Relaxed structures from a DFT study of an O vacancy near the interface of amorphous Al2O3 on amorphous In3GaZn2O8

They can include metastable forms and reference structures, such as a clean host or a free molecule. Learned potentials proposed many of the starting structures, and made any amorphous part.

A reaction's end (Al52Ga10H2In30O157Zn20), relaxed in r2SCAN:
271
Lattice="11 0 0 0 11 0 0 0 26.1985" pbc="T T T"
O 7.522 9.468 0.248
O 0.376 10.149 0.189
In 8.309 3.524 0.298
In 2.537 3.773 0.601
O 5.567 7.131 0.599
Zn 6.877 0.218 0.826
Zn 3.553 0.39 0.755
Ga 5.737 5.245 1.048
O 9.247 5.207 0.992
O 5.953 3.195 1.143
In 3.487 7.468 1.085
In 9.383 9.155 1.118
O 1.338 7.785 1.162
O 3.853 5.226 1.413
In 0.104 6.078 1.417
Zn 0.035 2.49 1.573
O 9.167 2.281 1.704
O 3.276 9.719 1.72
O 3.288 2.073 1.909
Zn 1.335 9.758 1.949
O 1.031 4.028 2.26
O 9.422 7.52 2.438
O 5.839 0.129 2.464
O 0.85 0.854 2.555
O 8.844 10.558 2.597
Zn 8.459 5.728 2.69
In 5.327 2.15 2.804
O 6.525 5.638 2.763
O 3.939 7.298 3.151
Zn 4.114 5.206 3.409
Ga 10.335 0.15 3.502
Ga 2.336 1.579 3.464
Zn 8.855 2.754 3.527
O 0.568 6.555 3.623
O 0.24 9.487 3.635
In 4.29 9.496 3.551
O 7.148 1.991 3.962
O 9.431 4.53 4.022
Ga 10.179 7.763 4.143
O 4.699 3.55 4.224
O 6.15 8.95 4.223
In 7.269 10.724 4.185
O 3.545 0.407 4.282
In 0.639 4.474 4.309
Zn 2.319 7.158 4.283
O 9.998 1.517 4.634
In 6.422 6.909 4.575
O 2.655 5.322 4.824
O 1.759 2.61 4.88
O 8.535 7.156 5.056
O 2.958 8.748 5.226
Zn 1.185 9.515 5.374
O 8.814 10.172 5.641
In 6.318 2.902 5.656
O 6.848 5.012 5.696
O 10.844 8.132 5.917
O 6.365 0.524 6.035
Zn 4.323 0.515 6.052
In 8.956 5.023 6.073
In 3.15 3.902 6.172
O 0.104 4.874 6.31
O 5.182 6.972 6.293
In 9.12 1.055 6.517
Zn 1.174 1.606 6.503
O 4.514 2.387 6.627
O 8.125 2.982 6.805
In 8.868 8.426 6.901
O 1.193 10.678 6.868
Zn 0.39 6.596 7.072
In 3.888 8.285 7.134
Zn 5.873 5.508 7.332
O 10.611 1.989 7.502
O 4.306 10.334 7.634
O 2.114 2.869 7.724
O 9.36 6.442 7.688
O 1.785 7.786 7.88
O 4.178 4.736 8.072
O 7.166 8.78 8.069
In 6.438 10.8 8.061
Ga 0.903 9.49 8.214
O 8.364 0.599 8.485
In 3.984 2.566 8.702
O 10.165 9.152 8.81
In 7.793 2.824 8.915
O 6.836 4.863 8.948
O 5.946 1.76 8.961
In 0.351 3.03 9.064
Zn 8.638 5.653 9.301
O 4.355 8.059 9.258
O 9.475 3.917 9.793
Zn 2.274 7.541 9.827
O 1.777 9.688 9.841
In 3.909 10.149 9.858
O 3.204 1.125 10.014
In 4.814 5.243 10.041
In 6.54 8.198 9.984
In 9.213 0.158 10.325
O 6.03 10.244 10.261
O 10.823 1.409 10.431
O 1.73 3.723 10.414
Ga 10.149 8.104 10.383
O 8.499 7.238 10.489
O 0.518 6.939 10.643
Zn 1.445 0.453 10.687
O 4.574 3.3 10.726
Zn 5.955 1.772 10.964
O 7.955 1.807 10.97
O 3.171 6.307 11.046
O 5.997 6.501 11.195
Ga 2.954 2.747 11.563
O 9.862 9.546 11.602
In 1.373 5.297 11.786
In 9.319 3.086 11.949
O 3.662 9.501 11.971
Zn 7.883 6.436 12.227
O 2.06 1.301 12.345
In 4.449 7.461 12.313
O 5.204 1.234 12.64
O 7.9 4.567 12.642
O 6.208 8.613 12.642
Zn 5.463 10.368 12.607
O 2.767 4.095 12.823
O 10.773 4.336 12.756
O 9.994 1.48 13.311
Ga 9.933 8.968 13.399
O 8.642 7.628 13.607
In 2.405 9.421 13.627
Ga 0.82 1.435 13.656
O 0.595 8.204 13.752
O 3.352 7.531 14.006
Ga 5.803 1.918 14.214
O 5.442 3.783 14.151
Al 7.164 4.191 14.178
Zn 3.628 4.412 14.42
O 7.587 2.454 14.463
Al 10.94 4.273 14.535
In 7.064 8.666 14.545
O 1.24 10.877 14.549
O 6.303 10.601 14.633
H 9.713 5.54 14.736
O 1.238 5.454 14.816
O 0.889 2.785 14.863
O 9.387 10 14.866
Al 0.765 7.115 15.166
In 9.161 1.251 15.278
O 7.216 5.616 15.284
H 9.592 3.556 15.428
O 3.138 9.466 15.667
O 3.984 5.809 15.853
Al 8.838 6.315 15.942
Al 3.656 7.697 15.854
O 5.611 7.695 15.867
O 5.201 1.584 15.973
O 10.272 7.422 16.055
Al 1.847 10.535 16.245
Al 6.135 0.106 16.304
O 2.957 3.561 16.29
Al 5.698 5.847 16.342
O 1.971 7.157 16.433
Al 9.75 9.086 16.383
Al 2.219 5.276 16.524
O 8.064 8.305 16.549
Al 1.242 2.607 16.637
O 7.84 0.377 16.795
O 2.161 1.128 16.856
O 0.301 9.823 16.95
O 10.444 1.914 16.973
Al 4.478 2.905 16.959
O 0.535 4.292 17.055
O 5.703 4.193 17.171
Al 9.76 3.586 17.33
O 8.84 5.175 17.338
O 5.518 9.853 17.363
Al 6.479 8.247 17.457
O 8.014 2.882 17.796
O 6.589 6.412 17.907
O 3.978 7.779 17.872
Al 7.265 4.477 18.021
O 2.613 10.247 18.227
Al 7.903 1.237 18.349
O 2.472 5.334 18.322
Al 4.121 9.433 18.353
O 4.193 2.07 18.467
Al 2.549 1.126 18.706
O 1.433 2.594 18.717
Al 0.845 9.642 18.66
Al 2.691 6.988 18.814
Al 1.077 4.406 19.02
O 6.447 0.607 19.164
O 10.149 3.529 19.178
O 1.319 8.026 19.162
O 6.813 8.559 19.207
O 10.129 9.123 19.234
O 9.28 0.892 19.399
Al 10.845 1.863 19.402
O 0.789 0.239 19.516
O 0.013 5.771 19.471
Al 7.196 6.817 19.643
O 7.484 4.776 19.799
Al 5.056 1.564 19.948
Al 10.65 7.465 19.888
Al 9.414 5.054 19.984
O 8.902 6.835 20.004
O 4.534 9.405 20.14
Al 6.371 10.002 20.289
Al 9.453 10.36 20.263
O 3.346 0.898 20.398
O 3.425 6.805 20.444
O 1.842 4.318 20.814
O 5.917 6.421 20.831
O 5.899 2.871 20.922
O 7.954 10.2 21.084
O 0.418 1.946 21.193
Al 4.793 7.785 21.24
Al 6.093 4.678 21.269
Al 0.926 0.241 21.418
O 5.556 0.395 21.404
Al 2.927 5.523 21.536
O 2.048 9.866 21.537
Al 3.768 10.497 21.49
O 0.111 7.476 21.613
O 9.743 4.7 21.701
O 10.403 10.426 21.722
Al 1.365 3.121 22.02
O 6.143 8.783 21.95
O 4.339 4.603 22.147
Al 6.422 1.74 22.253
Al 1.676 8.184 22.358
Al 0.124 5.799 22.524
O 3.61 8.294 22.545
O 8.113 2.173 22.693
O 1.907 6.341 22.715
Al 7.543 9.513 22.653
O 7.142 4.808 22.788
O 2.76 2.429 22.938
Al 8.708 3.909 22.897
O 0.678 4.089 23.27
O 3.939 10.92 23.309
O 0.974 0.464 23.421
Al 10.461 10.014 23.419
Al 4.108 3.443 23.48
O 8.987 8.891 23.465
O 7.014 10.992 23.634
O 5.551 2.404 23.663
Al 2.614 0.908 23.857
O 0.746 8.828 23.858
O 10.115 6.001 23.953
O 4.999 6.417 24.052
Al 8.332 1.224 24.225
Al 6.546 5.734 24.21
Al 4.107 7.871 24.176
Al 5.355 10.759 24.368
O 9.286 3.543 24.546
Al 9.284 7.408 24.463
O 9.787 0.3 24.56
O 7.564 7.088 24.812
O 5.349 9.055 24.806
Al 10.992 4.086 24.88
Al 0.476 0.717 25.339
O 3.981 3.418 25.265
O 2.797 8.043 25.332
O 2.305 0.771 25.545
O 7.425 1.771 25.642
Al 5.655 2.608 25.583
O 6.566 4.576 25.553
Al 1.004 8.466 25.631
O 5.151 0.761 25.824
O 0.354 2.462 25.8
Al 6.534 8.179 25.805
O 10.231 7.872 25.867
O 1.039 5.044 25.959

A reaction's end (Al52Ga10H2In30O157Zn20), relaxed in r2SCAN:
271
Lattice="11 0 0 0 11 0 0 0 26.1985" pbc="T T T"
O 7.538 9.451 0.245
O 0.367 10.112 0.183
In 8.275 3.508 0.328
In 2.531 3.785 0.589
O 5.563 7.108 0.561
Zn 3.561 0.41 0.786
Zn 6.944 0.212 0.884
O 9.242 5.206 0.948
Ga 5.727 5.227 1.043
In 3.505 7.474 1.093
In 9.398 9.154 1.124
O 5.953 3.183 1.153
O 1.361 7.764 1.164
O 3.845 5.235 1.392
In 0.104 6.07 1.431
Zn 0.024 2.545 1.576
O 9.163 2.301 1.733
O 3.272 9.724 1.714
O 3.273 2.118 1.882
Zn 1.337 9.76 1.946
O 1.013 4.083 2.267
O 9.412 7.523 2.428
O 5.83 0.165 2.463
O 0.834 0.895 2.521
Zn 8.441 5.756 2.649
O 8.809 10.604 2.551
O 6.518 5.651 2.739
In 5.299 2.172 2.837
O 3.978 7.308 3.147
Ga 2.306 1.639 3.431
Zn 4.115 5.251 3.392
Ga 10.303 0.212 3.457
In 4.306 9.557 3.537
Zn 8.84 2.822 3.55
O 0.561 6.614 3.63
O 0.192 9.535 3.573
O 7.135 2.06 3.963
O 9.418 4.604 4.001
Ga 10.14 7.799 4.146
O 3.563 0.504 4.218
O 4.678 3.606 4.217
O 6.167 8.995 4.172
In 7.254 10.786 4.2
In 0.62 4.541 4.329
Zn 2.328 7.223 4.267
O 9.993 1.565 4.617
In 6.399 6.961 4.558
O 1.746 2.682 4.837
O 2.645 5.397 4.807
O 8.496 7.224 5.047
O 2.999 8.822 5.159
Zn 1.192 9.538 5.283
O 8.773 10.256 5.65
In 6.311 2.953 5.685
O 6.776 5.079 5.697
O 10.81 8.23 5.877
Zn 4.246 0.599 6.028
O 6.294 0.614 5.987
In 8.906 5.137 6.044
In 3.177 3.982 6.121
O 0.058 4.944 6.322
O 5.26 7.136 6.345
Zn 1.23 1.642 6.444
In 9.117 1.149 6.517
O 4.471 2.461 6.613
O 1.379 10.723 6.738
O 8.186 3.118 6.763
Zn 0.347 6.701 7.041
In 8.818 8.555 6.96
In 3.926 8.419 7.139
Zn 5.877 5.635 7.367
O 10.72 1.77 7.568
O 2.079 3.015 7.643
O 9.309 6.561 7.626
O 4.282 10.455 7.626
O 1.839 7.882 7.72
In 6.375 0.013 8.049
O 4.231 4.837 8.145
Ga 0.944 9.581 8.089
O 7.197 9.045 8.259
O 8.294 0.854 8.442
In 3.914 2.715 8.709
O 10.252 9.133 8.683
O 5.905 2.003 8.85
In 7.798 2.985 8.903
In 0.329 3.092 8.958
O 6.915 5.021 8.975
Zn 8.711 5.848 9.297
O 4.217 8.238 9.374
Zn 2.404 7.529 9.617
O 9.577 4.09 9.713
O 1.704 9.845 9.755
In 3.802 10.285 9.841
O 3.075 1.26 10.014
In 5.052 5.217 10.123
O 1.825 3.646 10.302
O 0.637 6.925 10.266
O 5.792 10.715 10.335
In 9.021 0.296 10.403
Ga 10.381 8.266 10.358
In 7.33 9.134 10.412
O 10.653 1.601 10.51
O 8.71 7.37 10.557
Zn 1.233 0.5 10.654
O 4.577 3.313 10.805
Zn 5.928 1.748 10.914
O 7.876 2.12 10.944
O 3.275 6.269 10.968
In 1.427 5.352 11.345
Ga 2.967 2.638 11.519
O 6.023 6.23 11.637
In 9.506 3.115 11.846
O 10.635 9.392 11.812
In 4.571 7.676 11.92
Zn 7.929 6.378 12.102
O 3.598 9.577 12.073
O 1.916 1.307 12.315
O 6.316 8.854 12.369
O 0.079 4.343 12.586
O 5.102 1.413 12.732
O 8.248 4.594 12.747
Zn 5.312 10.528 12.728
O 2.745 4.077 12.895
O 9.904 1.414 13.317
Ga 10.056 8.766 13.413
O 8.632 7.575 13.519
Ga 0.699 1.121 13.637
In 2.312 9.076 13.6
Al 1.248 3.977 13.836
Zn 3.986 5.257 13.844
O 3.645 7.263 13.869
O 0.613 7.867 13.989
O 5.548 4.103 14.119
Ga 5.692 2.228 14.218
Al 7.329 4.279 14.17
In 7.063 8.57 14.388
H 9.726 4.597 14.492
O 1.183 10.608 14.519
O 7.533 2.544 14.581
O 6.225 10.428 14.6
O 1.038 2.545 14.748
O 9.379 9.814 14.858
O 1.381 5.262 14.969
In 8.984 1.082 15.18
H 9.885 4.362 15.185
O 7.366 5.584 15.407
Al 0.7 6.816 15.396
O 3.099 9.262 15.598
O 5.668 7.606 15.837
O 5.161 1.577 15.907
O 4.045 5.708 15.907
Al 3.712 7.568 15.858
O 10.13 7.107 16.149
Al 6.034 0.045 16.217
Al 1.809 10.352 16.22
Al 5.761 5.705 16.329
O 2.895 3.383 16.424
Al 9.758 8.902 16.351
Al 1.186 2.508 16.548
O 2.021 6.997 16.53
O 10.283 1.964 16.631
Al 2.386 5.098 16.561
Al 8.513 6.404 16.572
O 7.732 0.267 16.745
O 8.078 8.252 16.684
O 1.966 0.959 16.889
Al 4.43 2.797 17.01
O 0.29 9.594 16.959
O 0.497 4.108 17.206
O 5.686 4.093 17.25
O 5.442 9.813 17.332
Al 6.411 8.235 17.448
Al 9.775 3.414 17.528
O 8.829 4.941 17.518
O 6.769 6.354 17.822
O 7.985 2.675 17.883
O 4.064 7.678 17.889
Al 7.231 4.217 18.134
O 2.586 10.099 18.206
Al 7.873 1.02 18.355
O 2.544 5.191 18.368
Al 4.115 9.344 18.399
O 4.166 1.866 18.465
Al 2.478 0.978 18.732
Al 0.837 9.498 18.692
O 1.373 2.426 18.841
Al 2.725 6.872 18.794
Al 1.135 4.265 19.035
O 6.431 0.446 19.208
O 1.331 7.875 19.165
O 6.766 8.465 19.204
O 9.314 0.703 19.344
O 10.065 3.32 19.32
O 10.15 8.97 19.287
O 0.016 5.6 19.489
O 0.788 0.09 19.585
Al 10.846 1.725 19.599
Al 7.19 6.736 19.646
O 7.438 4.652 19.854
O 8.904 6.706 19.938
Al 10.677 7.31 19.901
Al 5.02 1.411 19.983
Al 9.402 4.924 20.006
O 4.52 9.293 20.167
Al 6.359 9.885 20.341
Al 9.469 10.211 20.298
O 3.316 0.745 20.431
O 3.421 6.712 20.456
O 1.853 4.202 20.845
O 5.902 6.321 20.802
O 5.857 2.746 20.932
O 7.959 10.094 21.103
O 0.41 1.813 21.317
Al 6.065 4.57 21.284
Al 4.793 7.679 21.264
O 5.535 0.27 21.439
Al 0.937 0.108 21.5
Al 2.922 5.433 21.548
O 0.091 7.35 21.63
O 2.026 9.724 21.56
Al 3.75 10.346 21.552
O 9.717 4.645 21.732
O 10.392 10.327 21.769
O 6.167 8.676 21.952
Al 1.37 3.031 22.072
O 4.337 4.517 22.153
Al 6.415 1.621 22.276
Al 1.658 8.081 22.388
O 3.624 8.25 22.547
Al 0.114 5.705 22.555
O 8.104 2.115 22.666
O 1.91 6.257 22.731
Al 7.536 9.452 22.695
O 7.117 4.745 22.791
Al 8.671 3.842 22.901
O 2.762 2.349 22.972
O 0.66 4.018 23.288
O 3.929 10.839 23.354
O 0.996 0.345 23.459
Al 4.115 3.365 23.494
O 8.977 8.825 23.513
Al 10.447 9.945 23.477
O 7.017 10.973 23.626
O 5.551 2.325 23.675
Al 2.619 0.838 23.906
O 0.721 8.725 23.87
O 10.113 5.901 24.004
O 5.003 6.388 23.993
Al 8.363 1.248 24.246
Al 6.536 5.694 24.208
Al 4.134 7.85 24.184
Al 5.37 10.739 24.399
O 9.246 3.434 24.539
Al 9.295 7.332 24.505
O 9.788 0.273 24.573
O 7.569 7.031 24.823
O 5.394 9.022 24.787
Al 10.943 4.071 24.893
O 3.989 3.39 25.267
O 2.817 8.034 25.327
Al 0.465 0.696 25.374
O 6.552 4.538 25.544
O 2.288 0.767 25.587
Al 5.65 2.568 25.606
Al 1.016 8.418 25.645
O 7.422 1.734 25.667
O 5.144 0.737 25.841
O 0.32 2.443 25.805
Al 6.564 8.154 25.81
O 1.024 5.024 25.949
O 10.242 7.824 25.892

A reaction's end (Al52Ga10H2In30O157Zn20), relaxed in r2SCAN:
271
Lattice="11 0 0 0 11 0 0 0 26.1985" pbc="T T T"
O 7.532 9.477 0.242
O 0.341 10.084 0.197
In 8.26 3.52 0.37
In 2.554 3.764 0.626
O 5.554 7.165 0.62
Zn 6.906 0.235 0.801
Zn 3.578 0.357 0.751
O 9.217 5.193 1.016
Ga 5.738 5.275 1.042
O 5.967 3.201 1.144
In 3.474 7.465 1.085
O 1.32 7.74 1.144
In 9.388 9.116 1.086
O 3.858 5.228 1.412
In 0.086 6.04 1.403
Zn 0.051 2.437 1.607
O 9.182 2.253 1.713
O 3.272 9.694 1.727
O 3.295 2.048 1.904
Zn 1.334 9.717 1.949
O 1.035 4.001 2.256
O 5.857 0.12 2.441
O 9.441 7.5 2.422
O 0.865 0.81 2.564
O 8.862 10.518 2.593
Zn 8.457 5.726 2.725
In 5.339 2.134 2.795
O 6.519 5.641 2.766
O 3.934 7.285 3.153
Zn 4.139 5.202 3.414
Ga 10.34 0.108 3.511
Ga 2.351 1.549 3.465
Zn 8.876 2.727 3.541
O 0.575 6.529 3.618
O 0.256 9.451 3.64
In 4.292 9.472 3.556
O 7.16 1.976 3.955
O 9.442 4.508 4.027
Ga 10.194 7.744 4.134
O 4.713 3.534 4.214
O 6.155 8.941 4.224
In 7.28 10.709 4.169
O 3.568 0.388 4.279
In 0.653 4.456 4.31
Zn 2.32 7.138 4.289
O 10.018 1.488 4.633
In 6.431 6.903 4.586
O 2.669 5.303 4.821
O 1.771 2.59 4.873
O 8.548 7.138 5.038
O 2.963 8.73 5.231
Zn 1.191 9.493 5.385
In 6.329 2.888 5.648
O 8.829 10.155 5.629
O 6.86 5 5.694
O 10.852 8.107 5.915
O 6.385 0.51 6.03
Zn 4.343 0.501 6.05
In 8.969 4.998 6.079
In 3.158 3.887 6.175
O 0.12 4.858 6.31
O 5.186 6.954 6.294
In 9.13 1.034 6.518
Zn 1.179 1.593 6.499
O 4.527 2.375 6.621
O 8.132 2.965 6.8
In 8.882 8.409 6.896
O 1.185 10.666 6.869
Zn 0.401 6.579 7.075
In 3.897 8.271 7.137
Zn 5.882 5.49 7.332
O 10.613 2.003 7.483
O 4.318 10.32 7.629
O 2.127 2.847 7.721
O 9.366 6.423 7.683
O 1.794 7.772 7.879
O 4.186 4.722 8.071
O 7.175 8.761 8.056
In 6.452 10.785 8.058
Ga 0.911 9.475 8.217
O 8.379 0.584 8.485
In 3.997 2.551 8.699
O 10.174 9.13 8.804
In 7.804 2.81 8.912
O 6.845 4.85 8.946
O 5.959 1.746 8.956
In 0.36 3.015 9.062
Zn 8.646 5.64 9.301
O 4.367 8.047 9.256
O 9.483 3.904 9.792
Zn 2.28 7.532 9.828
O 1.791 9.672 9.839
In 3.925 10.136 9.858
O 3.218 1.109 10.009
In 4.82 5.233 10.041
In 6.551 8.185 9.977
O 6.047 10.232 10.249
In 9.217 0.151 10.335
O 10.839 1.385 10.411
O 1.738 3.714 10.41
Ga 10.155 8.092 10.382
O 8.506 7.226 10.485
O 0.524 6.926 10.64
Zn 1.46 0.439 10.682
O 4.584 3.288 10.72
Zn 5.963 1.757 10.961
O 7.963 1.8 10.968
O 3.179 6.298 11.044
O 6.003 6.493 11.192
Ga 2.964 2.739 11.559
O 9.867 9.536 11.599
In 1.381 5.288 11.785
In 9.318 3.086 11.952
O 3.672 9.496 11.969
Zn 7.887 6.434 12.228
O 2.068 1.293 12.337
In 4.457 7.454 12.312
O 5.21 1.227 12.638
O 7.902 4.565 12.639
O 6.215 8.606 12.641
Zn 5.464 10.361 12.623
O 2.78 4.088 12.815
O 10.775 4.334 12.751
O 9.999 1.47 13.296
Ga 9.938 8.963 13.399
Ga 0.825 1.431 13.645
O 8.647 7.623 13.606
In 2.409 9.416 13.624
O 0.6 8.201 13.746
O 3.357 7.529 14.002
O 5.447 3.78 14.147
Ga 5.807 1.917 14.212
Al 7.168 4.188 14.178
Zn 3.631 4.405 14.419
O 7.593 2.449 14.454
Al 10.948 4.275 14.532
In 7.069 8.661 14.546
O 1.247 10.876 14.543
O 6.303 10.594 14.632
H 9.726 5.548 14.737
O 0.9 2.786 14.845
O 1.248 5.456 14.8
O 9.389 9.995 14.863
Al 0.766 7.112 15.161
In 9.164 1.239 15.266
O 7.221 5.616 15.28
H 9.594 3.562 15.41
O 3.142 9.463 15.664
O 3.987 5.808 15.849
Al 8.843 6.318 15.942
Al 3.657 7.694 15.852
O 5.612 7.693 15.864
O 5.205 1.582 15.97
O 10.276 7.425 16.054
Al 1.854 10.537 16.24
Al 6.136 0.103 16.305
O 2.963 3.56 16.281
Al 5.7 5.847 16.337
O 1.972 7.153 16.427
Al 9.754 9.087 16.387
Al 2.223 5.275 16.519
O 8.066 8.302 16.547
Al 1.247 2.604 16.62
O 7.844 0.371 16.787
O 2.171 1.132 16.847
O 10.448 1.911 16.939
O 0.308 9.826 16.941
Al 4.482 2.904 16.957
O 0.541 4.289 17.03
O 5.707 4.192 17.161
Al 9.763 3.58 17.307
O 8.845 5.173 17.336
O 5.517 9.848 17.359
Al 6.48 8.244 17.456
O 8.018 2.882 17.777
O 6.588 6.411 17.901
O 3.974 7.774 17.874
Al 7.265 4.475 18.014
O 2.617 10.253 18.221
Al 7.905 1.24 18.337
O 2.474 5.329 18.319
Al 4.119 9.429 18.348
O 4.199 2.08 18.469
Al 2.558 1.135 18.701
O 1.434 2.593 18.71
Al 0.85 9.645 18.652
Al 2.689 6.982 18.819
Al 1.073 4.404 19.009
O 6.446 0.618 19.145
O 10.159 3.526 19.146
O 1.321 8.031 19.159
O 6.806 8.557 19.206
O 10.125 9.123 19.21
O 9.285 0.895 19.382
Al 10.849 1.863 19.404
O 0.012 5.78 19.425
O 0.788 0.236 19.511
Al 7.19 6.814 19.641
O 7.48 4.78 19.788
Al 9.414 5.053 19.935
Al 10.645 7.465 19.867
Al 5.067 1.583 19.958
O 8.9 6.834 19.983
O 4.529 9.407 20.135
Al 9.452 10.361 20.244
Al 6.365 10.013 20.274
O 3.34 0.915 20.396
O 3.409 6.803 20.457
O 1.821 4.324 20.828
O 5.912 6.423 20.835
O 5.905 2.876 20.947
O 7.95 10.21 21.061
O 0.419 1.938 21.189
Al 4.788 7.79 21.245
Al 6.104 4.677 21.284
Al 0.928 0.233 21.409
O 5.559 0.407 21.382
O 2.056 9.863 21.53
Al 3.774 10.517 21.471
O 9.787 4.67 21.624
Al 2.909 5.527 21.556
O 0.098 7.474 21.596
O 10.4 10.419 21.705
Al 1.342 3.122 22.027
O 6.131 8.805 21.958
O 4.328 4.613 22.166
Al 6.47 1.726 22.282
Al 1.663 8.179 22.347
Al 0.072 5.79 22.496
O 3.591 8.269 22.548
Al 7.523 9.577 22.648
O 8.137 2.285 22.679
O 1.854 6.322 22.732
O 7.151 4.864 22.802
Al 8.775 4.066 22.946
O 2.735 2.438 22.965
O 0.615 4.061 23.29
O 3.951 10.93 23.284
O 0.975 0.45 23.409
Al 10.432 10.018 23.404
Al 4.103 3.439 23.485
O 8.953 8.917 23.462
O 7.011 0.088 23.579
O 5.552 2.418 23.67
Al 2.613 0.887 23.848
O 9.832 5.923 23.78
O 0.718 8.82 23.844
O 4.965 6.428 24.092
Al 8.469 1.449 24.24
Al 6.52 5.762 24.219
Al 4.1 7.899 24.182
Al 5.376 10.801 24.341
Al 9.219 7.401 24.415
O 9.799 0.321 24.556
O 9.308 3.384 24.58
O 7.519 7.12 24.826
O 5.342 9.094 24.802
Al 0.041 3.875 24.924
Al 0.497 0.626 25.342
O 3.973 3.408 25.276
O 2.781 8.047 25.33
O 2.319 0.648 25.53
O 7.427 1.789 25.648
Al 5.653 2.605 25.578
O 6.567 4.603 25.562
Al 0.986 8.423 25.61
O 5.157 0.771 25.819
O 0.418 2.352 25.841
O 10.225 7.791 25.808
Al 6.51 8.212 25.813
O 0.992 4.967 25.946
